Relaxed structures from a DFT study of the coincidence interface of Rh(111) with two sheets of graphene

They can include metastable forms and reference structures, such as a clean host or a free molecule. Learned potentials proposed many of the starting structures, and made any amorphous part.

A slab (C64Rh49), relaxed in r2SCAN+rVV10 with the first 32 atoms held:
113
Lattice="9.3746 2.3196 0 -6.6962 6.9589 0 0 0 24.3205" pbc="T T F"
C -0.014 0.023 18.337
C 2.329 0.603 18.337
C 0.99 0.99 18.337
C 4.673 1.183 18.337
C 3.334 1.569 18.337
C -1.688 1.763 18.337
C 7.017 1.763 18.337
C 5.677 2.149 18.337
C 0.655 2.343 18.337
C -0.684 2.729 18.337
C 8.021 2.729 18.337
C 2.999 2.923 18.337
C 1.66 3.309 18.337
C -3.362 3.502 18.337
C 5.343 3.502 18.337
C 4.003 3.889 18.337
C -1.019 4.082 18.337
C -2.358 4.469 18.337
C 6.347 4.469 18.337
C 1.325 4.662 18.337
C -0.014 5.049 18.337
C -5.036 5.242 18.337
C 3.669 5.242 18.337
C 2.329 5.629 18.337
C -2.693 5.822 18.337
C -4.032 6.209 18.337
C 4.673 6.209 18.337
C -0.349 6.402 18.337
C -1.688 6.789 18.337
C 1.995 6.982 18.337
C 0.655 7.368 18.337
C 2.999 7.948 18.337
Rh 0.65 1.184 6.181
Rh 3.336 1.178 6.181
Rh -3.362 3.502 6.219
Rh -0.668 3.494 6.189
Rh 1.998 3.507 6.181
Rh 4.658 3.493 6.189
Rh 7.337 3.502 6.195
Rh -4.702 5.84 6.189
Rh -2.015 5.809 6.195
Rh 0.662 5.826 6.182
Rh 3.341 5.835 6.195
Rh -0.684 8.134 6.182
Rh 1.987 8.146 6.182
Rh -2.012 2.726 8.341
Rh 0.663 2.728 8.337
Rh 3.329 2.723 8.337
Rh 6.013 2.725 8.328
Rh 8.701 2.733 8.339
Rh 1.993 5.038 8.339
Rh 4.664 5.041 8.341
Rh -3.365 5.06 8.341
Rh -0.68 5.051 8.328
Rh -4.704 7.376 8.337
Rh -2.032 7.375 8.339
Rh 0.655 7.368 8.345
Rh 3.33 7.371 8.328
Rh -0.653 1.949 10.52
Rh 1.995 1.956 10.511
Rh 4.649 1.957 10.51
Rh 7.358 1.973 10.481
Rh -2.021 4.274 10.468
Rh 0.667 4.255 10.51
Rh 3.313 4.253 10.52
Rh 6.01 4.275 10.468
Rh -6.028 6.615 10.51
Rh -3.372 6.625 10.52
Rh -0.701 6.592 10.481
Rh 2.006 6.581 10.481
Rh 4.673 6.598 10.468
Rh -3.362 3.502 12.593
Rh 4.733 3.452 12.628
Rh -0.67 3.579 12.628
Rh -4.775 5.796 12.628
Rh 0.694 5.818 12.635
Rh -0.706 8.11 12.635
Rh 1.978 8.177 12.635
Rh 7.395 3.521 12.664
Rh 3.328 5.775 12.664
Rh -2.061 5.851 12.664
C -3.362 3.502 14.776
C -1.67 1.752 14.915
C 7.013 1.762 14.887
C -2.011 3.108 14.856
C 6.685 3.114 14.852
C 5.32 3.495 14.863
C -1.001 4.066 14.863
C 4.995 4.849 14.856
C -3.696 4.869 14.856
C 3.65 5.232 14.915
C -5.031 5.266 14.863
C -1.353 5.439 14.852
C -2.693 5.843 14.915
C 0.992 6.001 14.883
C -0.347 6.399 14.887
C 3.331 6.594 14.852
C 1.996 6.986 14.887
C -0.697 7.761 14.883
C 1.671 8.343 14.883
C -0.002 0.034 15.086
C 4.657 1.188 15.086
C -0.337 1.37 15.14
C 4.319 2.534 15.081
C 0.332 3.68 15.081
C 2.653 4.268 15.14
C 1.328 4.646 15.086
C -5.363 6.613 15.081
C -3.029 7.189 15.14
C 2.334 0.61 15.217
C 0.66 2.335 15.217
C 2.99 2.923 15.217
C 1.995 1.956 15.279

A slab (C64Rh50), relaxed in r2SCAN+rVV10 with the first 32 atoms held:
114
Lattice="9.3746 2.3196 0 -6.6962 6.9589 0 0 0 24.3205" pbc="T T F"
C -0.009 0.015 18.337
C 2.335 0.595 18.337
C 0.995 0.982 18.337
C 4.678 1.175 18.337
C 3.339 1.562 18.337
C -1.683 1.755 18.337
C 7.022 1.755 18.337
C 5.683 2.142 18.337
C 0.66 2.335 18.337
C -0.679 2.721 18.337
C 8.026 2.721 18.337
C 3.004 2.915 18.337
C 1.665 3.301 18.337
C -3.357 3.495 18.337
C 5.348 3.495 18.337
C 4.009 3.881 18.337
C -1.014 4.075 18.337
C -2.353 4.461 18.337
C 6.352 4.461 18.337
C 1.33 4.654 18.337
C -0.009 5.041 18.337
C -5.031 5.234 18.337
C 3.674 5.234 18.337
C 2.335 5.621 18.337
C -2.688 5.814 18.337
C -4.027 6.201 18.337
C 4.678 6.201 18.337
C -0.344 6.394 18.337
C -1.683 6.781 18.337
C 2 6.974 18.337
C 0.66 7.361 18.337
C 3.004 7.941 18.337
Rh 0.086 0.156 6.018
Rh -1.256 2.467 6.028
Rh 1.42 2.476 6.032
Rh 4.106 2.483 6.038
Rh 6.784 2.476 6.03
Rh -2.59 4.797 6.028
Rh 0.08 4.789 6.046
Rh 5.437 4.797 6.037
Rh -3.937 7.121 6.028
Rh -1.252 7.134 6.049
Rh 4.117 7.111 6.043
Rh 2.754 4.788 6.05
Rh 1.446 7.121 6.058
Rh 0.075 1.71 8.179
Rh 2.768 1.709 8.189
Rh 5.445 1.711 8.188
Rh -1.254 4.024 8.178
Rh 1.427 4.025 8.19
Rh 4.115 4.024 8.204
Rh 6.779 4.031 8.193
Rh -5.264 6.348 8.175
Rh -2.589 6.344 8.183
Rh 0.082 6.342 8.195
Rh 2.766 6.34 8.198
Rh 5.446 6.339 8.181
Rh 1.422 8.67 8.184
Rh 1.403 0.934 10.313
Rh 2.763 3.255 10.346
Rh -3.939 5.561 10.336
Rh -1.254 5.551 10.332
Rh -2.6 7.903 10.337
Rh 0.103 7.909 10.337
Rh 2.777 7.898 10.321
Rh -2.591 3.241 10.364
Rh 0.075 3.23 10.355
Rh 5.458 3.281 10.383
Rh 8.11 3.287 10.358
Rh 1.441 5.577 10.35
Rh 4.132 5.572 10.365
Rh 0.051 0.173 12.441
Rh -1.233 7.1 12.447
Rh 6.764 2.43 12.536
Rh 1.394 2.458 12.537
Rh 4.129 2.503 12.535
Rh -2.574 4.828 12.454
Rh 0.063 4.762 12.457
Rh 2.789 4.771 12.494
Rh -3.921 7.137 12.504
Rh 1.462 7.078 12.524
Rh 4.144 7.118 12.551
C 0.059 0.094 14.61
C 2.07 2.027 14.635
C 2.435 0.653 14.742
C 0.721 2.431 14.74
C 3.088 2.991 14.679
C 2.731 4.357 14.705
C -5.277 6.658 14.689
C 3.419 6.661 14.688
C 2.044 7.037 14.744
C 1.718 8.396 14.714
C -0.281 1.457 14.767
C 7.072 1.825 14.833
C 4.426 2.59 14.779
C 6.759 3.198 14.849
C -4.932 5.298 14.769
C 3.762 5.307 14.759
C -1.604 1.841 14.935
C 5.424 3.584 14.882
C 5.094 4.923 14.929
C 0.39 3.778 15.013
C 1.394 4.74 14.991
C 4.749 1.24 15.078
C -1.938 3.178 15.121
C -3.277 3.562 15.072
C -3.6 4.917 15.051
C 1.062 6.084 15.094
C -2.949 7.237 15.108
C -0.613 7.819 15.13
C -0.938 4.152 15.22
C -2.616 5.888 15.26
C -0.268 6.472 15.29
C -1.273 5.503 15.368

A slab (C64Rh52), relaxed in r2SCAN+rVV10 with the first 32 atoms held:
116
Lattice="9.3746 2.3196 0 -6.6962 6.9589 0 0 0 24.3205" pbc="T T F"
C -0.009 0.015 18.337
C 2.335 0.595 18.337
C 0.995 0.982 18.337
C 4.678 1.175 18.337
C 3.339 1.562 18.337
C -1.683 1.755 18.337
C 7.022 1.755 18.337
C 5.683 2.142 18.337
C 0.66 2.335 18.337
C -0.679 2.721 18.337
C 8.026 2.721 18.337
C 3.004 2.915 18.337
C 1.665 3.301 18.337
C -3.357 3.495 18.337
C 5.348 3.495 18.337
C 4.009 3.881 18.337
C -1.014 4.075 18.337
C -2.353 4.461 18.337
C 6.352 4.461 18.337
C 1.33 4.654 18.337
C -0.009 5.041 18.337
C -5.031 5.234 18.337
C 3.674 5.234 18.337
C 2.335 5.621 18.337
C -2.688 5.814 18.337
C -4.027 6.201 18.337
C 4.678 6.201 18.337
C -0.344 6.394 18.337
C -1.683 6.781 18.337
C 2 6.974 18.337
C 0.66 7.361 18.337
C 3.004 7.941 18.337
Rh -0.009 0.4 5.767
Rh -1.349 2.713 5.776
Rh 1.328 2.718 5.772
Rh 4.007 2.724 5.781
Rh 6.686 2.719 5.781
Rh -2.69 5.045 5.772
Rh -0.009 5.041 5.778
Rh 2.677 5.044 5.776
Rh 5.351 5.041 5.781
Rh -4.029 7.362 5.767
Rh -1.355 7.366 5.776
Rh 1.335 7.361 5.772
Rh 4.011 7.362 5.767
Rh -0.009 1.948 7.925
Rh 2.673 1.95 7.93
Rh 5.347 1.947 7.937
Rh -4.027 4.264 7.93
Rh -1.347 4.267 7.929
Rh 1.33 4.27 7.929
Rh 4.007 4.269 7.937
Rh 6.689 4.268 7.937
Rh -5.366 6.587 7.923
Rh -2.688 6.588 7.925
Rh -0.011 6.587 7.929
Rh 2.67 6.588 7.925
Rh 1.327 8.909 7.93
Rh 1.334 1.167 10.076
Rh 3.993 1.172 10.093
Rh -2.698 3.487 10.083
Rh -0.006 3.482 10.071
Rh 2.681 3.489 10.083
Rh 5.348 3.495 10.093
Rh 8.036 3.483 10.093
Rh -4.036 5.815 10.076
Rh -1.361 5.818 10.071
Rh 1.34 5.824 10.071
Rh 4.014 5.829 10.093
Rh -0.011 8.147 10.083
Rh 2.675 8.141 10.076
Rh -1.348 2.74 12.223
Rh 1.308 2.733 12.226
Rh -0.009 5.041 12.199
Rh 2.653 5.032 12.223
Rh -2.666 5.055 12.226
Rh 1.331 7.336 12.226
Rh -1.333 7.351 12.223
Rh -0.03 0.384 12.301
Rh 4.015 2.707 12.302
Rh 6.697 2.734 12.302
Rh 5.332 5.043 12.302
Rh -4.032 7.388 12.301
Rh 4.035 7.351 12.301
C 2.35 0.605 14.542
C 9.349 2.344 14.542
C 5.348 3.495 14.54
C -5.366 6.587 14.485
C 4.344 7.535 14.542
C 4.331 2.52 14.577
C 6.7 3.101 14.577
C 5.013 4.862 14.577
C 4.685 1.161 14.827
C -0.343 1.382 14.827
C 7.02 1.742 14.838
C -1.674 1.768 14.827
C 1.993 1.963 14.808
C 2.994 2.922 14.838
C -3.345 3.5 14.838
C -3.676 4.846 14.808
C 3.658 5.236 14.827
C 3.327 6.582 14.827
C -3.011 7.16 14.827
C 1.655 8.314 14.808
C 0.661 2.34 15.004
C -2.014 3.109 15.022
C 2.666 4.27 15.022
C -2.683 5.811 15.004
C 1.995 6.972 15.004
C -0.679 7.744 15.022
C 0.328 3.681 15.257
C -1.018 4.07 15.26
C 1.336 4.654 15.26
C -1.355 5.429 15.257
C 1 6.013 15.257
C -0.346 6.4 15.26

A slab (C64Rh52), relaxed in r2SCAN+rVV10 with the first 32 atoms held:
116
Lattice="9.3746 2.3196 0 -6.6962 6.9589 0 0 0 24.3205" pbc="T T F"
C -0.012 0.012 18.337
C 2.331 0.592 18.337
C 0.992 0.979 18.337
C 4.675 1.172 18.337
C 3.336 1.559 18.337
C -1.687 1.752 18.337
C 7.018 1.752 18.337
C 5.679 2.139 18.337
C 0.657 2.332 18.337
C -0.682 2.719 18.337
C 8.023 2.719 18.337
C 3.001 2.912 18.337
C 1.662 3.299 18.337
C -3.361 3.492 18.337
C 5.344 3.492 18.337
C 4.005 3.878 18.337
C -1.017 4.072 18.337
C -2.356 4.458 18.337
C 6.349 4.458 18.337
C 1.327 4.652 18.337
C -0.012 5.038 18.337
C -5.035 5.232 18.337
C 3.67 5.232 18.337
C 2.331 5.618 18.337
C -2.691 5.812 18.337
C -4.03 6.198 18.337
C 4.675 6.198 18.337
C -0.347 6.391 18.337
C -1.687 6.778 18.337
C 1.996 6.971 18.337
C 0.657 7.358 18.337
C 3.001 7.938 18.337
Rh -1.687 2.525 5.291
Rh 0.992 2.525 5.29
Rh 3.671 2.526 5.291
Rh 6.349 2.526 5.292
Rh 9.028 2.525 5.29
Rh -3.026 4.845 5.292
Rh -0.348 4.845 5.291
Rh 2.331 4.845 5.292
Rh 5.01 4.845 5.293
Rh -4.365 7.165 5.29
Rh -1.686 7.165 5.291
Rh 0.992 7.164 5.291
Rh 3.671 7.164 5.291
Rh -0.347 1.752 7.448
Rh 2.331 1.752 7.448
Rh 5.009 1.753 7.449
Rh -1.687 4.071 7.449
Rh 0.992 4.071 7.448
Rh -5.704 6.392 7.448
Rh -3.026 6.391 7.448
Rh -0.347 6.391 7.449
Rh 2.332 6.392 7.449
Rh 0.992 8.711 7.448
Rh 3.67 4.072 7.45
Rh 6.349 4.072 7.45
Rh 5.01 6.391 7.45
Rh 0.992 0.979 9.598
Rh 3.669 0.979 9.598
Rh -3.026 3.299 9.601
Rh -0.347 3.297 9.598
Rh 2.331 3.297 9.599
Rh 5.01 3.299 9.601
Rh 7.69 3.299 9.599
Rh -4.366 5.619 9.599
Rh -1.688 5.618 9.598
Rh 0.992 5.617 9.598
Rh 3.67 5.618 9.601
Rh -0.347 7.939 9.598
Rh 2.332 7.939 9.598
Rh -1.689 2.526 11.761
Rh 0.987 2.525 11.762
Rh 3.673 2.527 11.761
Rh 6.355 2.525 11.759
Rh 9.03 2.521 11.762
Rh -0.353 4.846 11.754
Rh 2.327 4.84 11.759
Rh 5.01 4.845 11.765
Rh -3.028 4.851 11.759
Rh -4.363 7.169 11.762
Rh -1.683 7.169 11.754
Rh 0.994 7.16 11.754
Rh 3.671 7.162 11.761
C 2.332 0.591 14.977
C 4.675 1.171 15.026
C -0.348 1.366 14.976
C -1.686 1.752 14.981
C 7.017 1.751 15.026
C 1.997 1.946 14.976
C 0.658 2.333 14.977
C 9.361 2.332 14.977
C 4.34 2.524 14.991
C 3.001 2.912 14.981
C -2.02 3.106 14.991
C 6.683 3.104 14.991
C -3.36 3.492 14.983
C 5.344 3.491 14.983
C 0.323 3.687 15.015
C -1.016 4.073 15.026
C 2.666 4.266 14.991
C 1.327 4.653 15.026
C -3.694 4.845 14.991
C 5.01 4.845 14.965
C -5.035 5.232 14.981
C 3.67 5.232 14.983
C -2.69 5.811 15.026
C -5.37 6.584 14.976
C 3.335 6.585 14.991
C 1.995 6.972 15.026
C -3.025 7.163 15.015
C 1.66 8.324 15.015
C -1.351 5.425 15.053
C 0.991 6.006 15.053
C -0.347 6.391 15.07
C -0.683 7.744 15.053

A slab (C64Rh53), relaxed in r2SCAN+rVV10 with the first 32 atoms held:
117
Lattice="9.3746 2.3196 0 -6.6962 6.9589 0 0 0 24.3205" pbc="T T F"
C 2.283 0.601 18.337
C 0.943 0.988 18.337
C 4.626 1.181 18.337
C 3.287 1.567 18.337
C 6.97 1.761 18.337
C 5.631 2.147 18.337
C 0.609 2.341 18.337
C 9.314 2.341 18.337
C -0.731 2.727 18.337
C 7.974 2.727 18.337
C 2.952 2.921 18.337
C 1.613 3.307 18.337
C 5.296 3.501 18.337
C 3.957 3.887 18.337
C -1.065 4.08 18.337
C 7.64 4.08 18.337
C -2.405 4.467 18.337
C 6.3 4.467 18.337
C 1.278 4.66 18.337
C -0.061 5.047 18.337
C 3.622 5.24 18.337
C 2.283 5.627 18.337
C -2.74 5.82 18.337
C 5.966 5.82 18.337
C -4.079 6.207 18.337
C 4.626 6.207 18.337
C -0.396 6.4 18.337
C -1.735 6.787 18.337
C 1.948 6.98 18.337
C 0.609 7.367 18.337
C 4.291 7.56 18.337
C 2.952 7.946 18.337
Rh 0.274 1.763 4.788
Rh 2.954 1.764 4.794
Rh 5.627 1.76 4.794
Rh -3.742 4.079 4.788
Rh -1.065 4.08 4.789
Rh 1.619 4.078 4.792
Rh 4.294 4.078 4.794
Rh 6.965 4.076 4.792
Rh -5.083 6.399 4.793
Rh -2.406 6.406 4.792
Rh 0.272 6.399 4.788
Rh 2.952 6.401 4.793
Rh 1.614 8.72 4.793
Rh -2.402 3.311 6.945
Rh 0.269 3.307 6.945
Rh 2.945 3.312 6.949
Rh 5.638 3.311 6.949
Rh 8.317 3.308 6.944
Rh -3.747 5.62 6.944
Rh -1.063 5.623 6.945
Rh 1.608 5.633 6.944
Rh -2.405 7.938 6.949
Rh 1.612 0.986 6.95
Rh 4.29 5.628 6.95
Rh 0.276 7.947 6.95
Rh 2.952 7.946 6.953
Rh 0.277 0.214 9.104
Rh -1.07 2.533 9.105
Rh 1.615 2.539 9.103
Rh 4.291 2.534 9.088
Rh 6.971 2.542 9.101
Rh 5.634 4.849 9.103
Rh -2.404 4.858 9.105
Rh 0.277 4.851 9.105
Rh 2.945 4.851 9.101
Rh -3.738 7.169 9.101
Rh -1.071 7.172 9.103
Rh 1.612 7.176 9.104
Rh 4.29 7.171 9.104
Rh 2.866 1.7 11.253
Rh 5.726 1.717 11.253
Rh 0.266 1.767 11.272
Rh -3.734 4.084 11.272
Rh -1.065 4.08 11.276
Rh 1.611 4.078 11.273
Rh 6.969 4.083 11.273
Rh 4.282 4.185 11.253
Rh -5.087 6.388 11.274
Rh -2.402 6.399 11.273
Rh 0.272 6.39 11.272
Rh 2.944 6.409 11.274
Rh 1.625 8.723 11.274
Rh 4.291 2.534 13.065
C -0.396 1.372 14.941
C -2.07 3.113 14.917
C 0.274 3.694 14.917
C -1.065 4.08 14.883
C -3.746 4.855 14.941
C -1.4 5.434 14.917
C 0.946 6.015 14.941
C 2.277 0.597 15.043
C 6.976 1.758 15.043
C 1.939 1.95 15.048
C 0.608 2.34 14.957
C 9.313 2.341 14.957
C 6.643 3.113 15.042
C 7.64 4.08 14.952
C 2.614 4.281 15.042
C 1.278 4.661 14.952
C 4.962 4.864 15.048
C 3.621 5.247 15.043
C -2.74 5.82 14.952
C 5.965 5.821 14.957
C -0.395 6.4 14.957
C -5.418 6.593 14.971
C 3.287 6.594 14.971
C 1.947 6.979 14.957
C -3.079 7.166 15.042
C 4.292 7.56 14.957
C -0.722 7.748 15.048
C 1.613 8.333 14.971
C 4.63 1.17 15.097
C 2.941 2.923 15.097
C 5.304 3.509 15.097
C 4.291 2.534 15.181

A slab (C64Rh54), relaxed in r2SCAN+rVV10 with the first 32 atoms held:
118
Lattice="9.3746 2.3196 0 -6.6962 6.9589 0 0 0 24.3205" pbc="T T F"
C 0.995 0.96 18.337
C 3.339 1.54 18.337
C 5.683 2.12 18.337
C 0.66 2.313 18.337
C -0.679 2.7 18.337
C 8.026 2.7 18.337
C 3.004 2.893 18.337
C 1.665 3.28 18.337
C 5.348 3.473 18.337
C 4.008 3.86 18.337
C -1.014 4.053 18.337
C 7.691 4.053 18.337
C -2.353 4.44 18.337
C 6.352 4.44 18.337
C 1.33 4.633 18.337
C -0.009 5.02 18.337
C 3.674 5.213 18.337
C 2.334 5.6 18.337
C -2.688 5.793 18.337
C 6.017 5.793 18.337
C -4.027 6.179 18.337
C 4.678 6.179 18.337
C -0.344 6.373 18.337
C -1.683 6.759 18.337
C 2 6.953 18.337
C 0.66 7.339 18.337
C -4.362 7.533 18.337
C 4.343 7.533 18.337
C 3.004 7.919 18.337
C -2.018 8.112 18.337
C 0.326 8.692 18.337
C 2.669 9.272 18.337
Rh -1.224 2.209 4.694
Rh 1.449 2.208 4.689
Rh 4.136 2.212 4.688
Rh 6.816 2.212 4.692
Rh -2.565 4.531 4.695
Rh 0.113 4.53 4.69
Rh 2.79 4.538 4.687
Rh 5.473 4.533 4.686
Rh -6.582 6.848 4.695
Rh -3.909 6.847 4.692
Rh -1.224 6.853 4.692
Rh 1.454 6.859 4.692
Rh 4.13 6.851 4.694
Rh 2.8 1.442 6.84
Rh 5.467 1.438 6.846
Rh 1.455 3.755 6.834
Rh 4.126 3.757 6.833
Rh 6.799 3.768 6.841
Rh -2.559 6.079 6.846
Rh 0.113 6.07 6.845
Rh 2.792 6.07 6.849
Rh 5.47 6.082 6.848
Rh 1.447 8.394 6.848
Rh 0.119 1.445 6.85
Rh -1.226 3.76 6.856
Rh -5.236 6.082 6.853
Rh 1.454 0.666 9.005
Rh -2.565 2.983 9.014
Rh 0.113 2.979 9.013
Rh 2.788 2.99 9.004
Rh 5.472 2.991 8.999
Rh 8.14 2.985 8.975
Rh -3.906 5.31 9.01
Rh -1.224 5.302 9.008
Rh 1.456 5.308 9.011
Rh 4.131 5.304 9.009
Rh -2.567 7.621 9.006
Rh 0.126 7.619 9.006
Rh 2.79 7.625 8.988
Rh 6.739 2.179 11.146
Rh -6.574 6.903 11.148
Rh 1.469 2.222 11.175
Rh 4.124 2.214 11.173
Rh -1.238 2.257 11.193
Rh -2.564 4.538 11.178
Rh 0.115 4.528 11.179
Rh 2.791 4.524 11.175
Rh 5.46 4.531 11.179
Rh -1.228 6.844 11.172
Rh 1.432 6.824 11.197
Rh 4.176 6.826 11.175
Rh -3.898 6.862 11.175
Rh 7.995 2.951 13.13
Rh 2.866 7.664 13.128
C 4.607 1.162 14.931
C 4.271 2.516 14.929
C 2.933 2.902 14.943
C -3.093 7.157 14.948
C 2.269 0.588 15.007
C 6.94 1.74 15.036
C 1.931 1.939 14.993
C 0.599 2.334 15.042
C -2.094 3.113 15.012
C 6.607 3.101 15.01
C 5.267 3.485 14.958
C 0.255 3.678 15.001
C -1.086 4.068 14.998
C 7.616 4.077 15.041
C 2.599 4.252 14.97
C 1.257 4.641 14.987
C -3.754 4.836 14.998
C 4.941 4.833 14.98
C 3.606 5.206 14.992
C -1.42 5.417 14.963
C -2.758 5.804 14.963
C 5.947 5.806 14.998
C 0.914 5.984 15.009
C -0.417 6.38 14.98
C 3.275 6.561 15.047
C 4.282 7.54 15.048
C -0.755 7.731 14.972
C -0.407 1.369 15.111
C -5.425 6.58 15.085
C 1.924 6.95 15.06
C 1.59 8.311 15.123
C 9.3 2.332 15.154

A slab (C64Rh52), relaxed in r2SCAN+rVV10 with the first 32 atoms held:
116
Lattice="9.3746 2.3196 0 -6.6962 6.9589 0 0 0 24.3205" pbc="T T F"
C 2.311 0.577 18.337
C 0.972 0.964 18.337
C 4.655 1.157 18.337
C 3.315 1.544 18.337
C 6.998 1.737 18.337
C 5.659 2.124 18.337
C 0.637 2.317 18.337
C 9.342 2.317 18.337
C -0.702 2.704 18.337
C 8.003 2.704 18.337
C 2.981 2.897 18.337
C 1.641 3.284 18.337
C 5.324 3.477 18.337
C 3.985 3.864 18.337
C -1.037 4.057 18.337
C 7.668 4.057 18.337
C -2.376 4.444 18.337
C 6.329 4.444 18.337
C 1.307 4.637 18.337
C -0.033 5.023 18.337
C 3.65 5.217 18.337
C 2.311 5.603 18.337
C -2.711 5.797 18.337
C 5.994 5.797 18.337
C -4.05 6.183 18.337
C 4.655 6.183 18.337
C -0.367 6.377 18.337
C -1.707 6.763 18.337
C 1.976 6.956 18.337
C 0.637 7.343 18.337
C 4.32 7.536 18.337
C 2.981 7.923 18.337
Rh -0.367 0.577 5.272
Rh 2.311 0.577 5.271
Rh -1.707 2.897 5.274
Rh 0.971 2.897 5.272
Rh 3.65 2.897 5.272
Rh 6.329 2.897 5.274
Rh -3.046 5.217 5.272
Rh -0.368 5.217 5.273
Rh 2.311 5.216 5.273
Rh 4.99 5.216 5.274
Rh -1.707 7.537 5.272
Rh 0.972 7.536 5.273
Rh 3.651 7.536 5.272
Rh -0.367 2.124 7.43
Rh 2.311 2.124 7.429
Rh 4.989 2.124 7.43
Rh 7.668 2.124 7.431
Rh -1.707 4.443 7.431
Rh 0.972 4.443 7.43
Rh 3.651 4.443 7.431
Rh 6.329 4.444 7.432
Rh -5.724 6.763 7.429
Rh -3.046 6.763 7.429
Rh -0.368 6.763 7.43
Rh 2.311 6.763 7.43
Rh 4.99 6.763 7.43
Rh 3.649 1.35 9.58
Rh 0.973 1.35 9.58
Rh -3.047 3.671 9.582
Rh -0.368 3.67 9.58
Rh 2.311 3.668 9.58
Rh 4.989 3.669 9.582
Rh 7.669 3.671 9.582
Rh -4.385 5.991 9.58
Rh -1.709 5.991 9.58
Rh 0.972 5.99 9.578
Rh 3.651 5.99 9.58
Rh -0.368 8.31 9.58
Rh 2.313 8.311 9.58
Rh -0.365 0.575 11.743
Rh 2.311 0.577 11.746
Rh -1.709 2.9 11.744
Rh 0.965 2.897 11.741
Rh 3.647 2.896 11.743
Rh 6.333 2.898 11.744
Rh -3.045 5.22 11.743
Rh -0.369 5.222 11.736
Rh 2.308 5.213 11.736
Rh 4.988 5.213 11.744
Rh -1.703 7.542 11.741
Rh 0.977 7.535 11.736
Rh 3.654 7.53 11.741
C 2.311 0.577 14.948
C 4.655 1.156 14.977
C -0.368 1.351 14.968
C 6.998 1.736 15.005
C 1.977 1.932 14.967
C 0.638 2.318 14.977
C 9.341 2.317 14.978
C 4.32 2.511 14.968
C 2.981 2.898 14.978
C -2.041 3.09 14.967
C 6.663 3.09 14.967
C 5.324 3.477 14.967
C 0.303 3.671 15.014
C -1.036 4.057 15.005
C 7.668 4.057 14.967
C 2.646 4.252 15.014
C 1.307 4.638 15.042
C -3.716 4.83 14.968
C 4.989 4.831 14.967
C 3.649 5.218 15.005
C -1.371 5.409 15.014
C -2.71 5.796 14.978
C 5.994 5.797 14.967
C -0.367 6.376 15.042
C -5.391 6.57 14.967
C 3.314 6.57 15.014
C 1.975 6.956 15.042
C -3.045 7.149 14.967
C 4.319 7.536 14.977
C -0.702 7.728 15.014
C 1.64 8.309 15.014
C 0.972 5.99 15.059

A slab (C64Rh51), relaxed in r2SCAN+rVV10 with the first 32 atoms held:
115
Lattice="9.3746 2.3196 0 -6.6962 6.9589 0 0 0 24.3205" pbc="T T F"
C 0 0 18.337
C 2.344 0.58 18.337
C 1.004 0.967 18.337
C 4.687 1.16 18.337
C 3.348 1.546 18.337
C -1.674 1.74 18.337
C 7.031 1.74 18.337
C 5.692 2.126 18.337
C 0.67 2.32 18.337
C -0.67 2.706 18.337
C 8.035 2.706 18.337
C 3.013 2.9 18.337
C 1.674 3.286 18.337
C -3.348 3.479 18.337
C 5.357 3.479 18.337
C 4.018 3.866 18.337
C -1.004 4.059 18.337
C -2.344 4.446 18.337
C 6.361 4.446 18.337
C 1.339 4.639 18.337
C 0 5.026 18.337
C -5.022 5.219 18.337
C 3.683 5.219 18.337
C 2.344 5.606 18.337
C -2.678 5.799 18.337
C -4.018 6.186 18.337
C 4.687 6.186 18.337
C -0.335 6.379 18.337
C -1.674 6.766 18.337
C 2.009 6.959 18.337
C 0.67 7.345 18.337
C 3.013 7.925 18.337
Rh 0.677 1.991 5.911
Rh 3.339 1.978 5.932
Rh 6.034 1.992 5.917
Rh -3.344 4.295 5.924
Rh -0.668 4.297 5.915
Rh 2.013 4.316 5.937
Rh 4.703 4.297 5.939
Rh 7.374 4.302 5.909
Rh -4.682 6.621 5.92
Rh -1.997 6.616 5.92
Rh 0.678 6.62 5.925
Rh 3.356 6.617 5.924
Rh 2.022 8.944 5.919
Rh -0.664 1.2 8.066
Rh 2.013 1.206 8.07
Rh 4.697 1.206 8.071
Rh -2.002 3.527 8.073
Rh 0.675 3.528 8.074
Rh 3.356 3.524 8.089
Rh 6.035 3.524 8.076
Rh -3.343 5.849 8.075
Rh 2.018 5.849 8.077
Rh -0.663 5.854 8.073
Rh 4.696 5.851 8.085
Rh 0.676 8.171 8.072
Rh 3.347 8.172 8.073
Rh -0.657 2.739 10.215
Rh 1.997 2.754 10.23
Rh 4.702 2.766 10.226
Rh -4.687 5.071 10.228
Rh -1.994 5.056 10.222
Rh 0.682 5.07 10.233
Rh 3.346 5.079 10.236
Rh 6.046 5.075 10.237
Rh -3.358 7.389 10.216
Rh -0.642 7.397 10.229
Rh 0.647 0.424 10.255
Rh 7.407 2.762 10.255
Rh 2.009 7.416 10.25
Rh 3.389 1.982 12.344
Rh 6.059 1.973 12.339
Rh -2.023 6.641 12.339
Rh 0.709 1.962 12.411
Rh -0.687 4.306 12.401
Rh 4.716 4.289 12.418
Rh 7.406 4.274 12.418
Rh -4.699 6.635 12.374
Rh 0.656 6.638 12.423
Rh 3.333 6.643 12.357
Rh -3.373 4.32 12.484
Rh 2.02 4.312 12.475
C -1.991 3.076 14.543
C 0.713 2.292 14.642
C -3.334 3.482 14.568
C 0.357 3.665 14.564
C -0.987 4.083 14.587
C 1.363 4.643 14.584
C 3.362 6.582 14.585
C -0.313 1.328 14.733
C 7.705 4.027 14.655
C 2.701 4.229 14.746
C -3.648 4.85 14.747
C 5.033 4.798 14.691
C 3.702 5.206 14.673
C 0.997 6.02 14.714
C -4.999 5.233 14.759
C 2.012 6.979 14.762
C -5.33 6.574 14.904
C -6.682 6.954 14.919
C 2.035 1.924 15.019
C 6.705 3.08 14.995
C 5.369 3.469 15.043
C -1.318 5.413 14.988
C 1.691 8.315 14.983
C 3.033 2.891 15.065
C -2.65 5.798 15.077
C -0.32 6.38 15.072
C -4.326 7.536 15.13
C 0.352 8.696 15.134
C 4.368 2.517 15.263
C -2.993 7.143 15.284
C -0.649 7.726 15.28
C -1.989 8.116 15.376
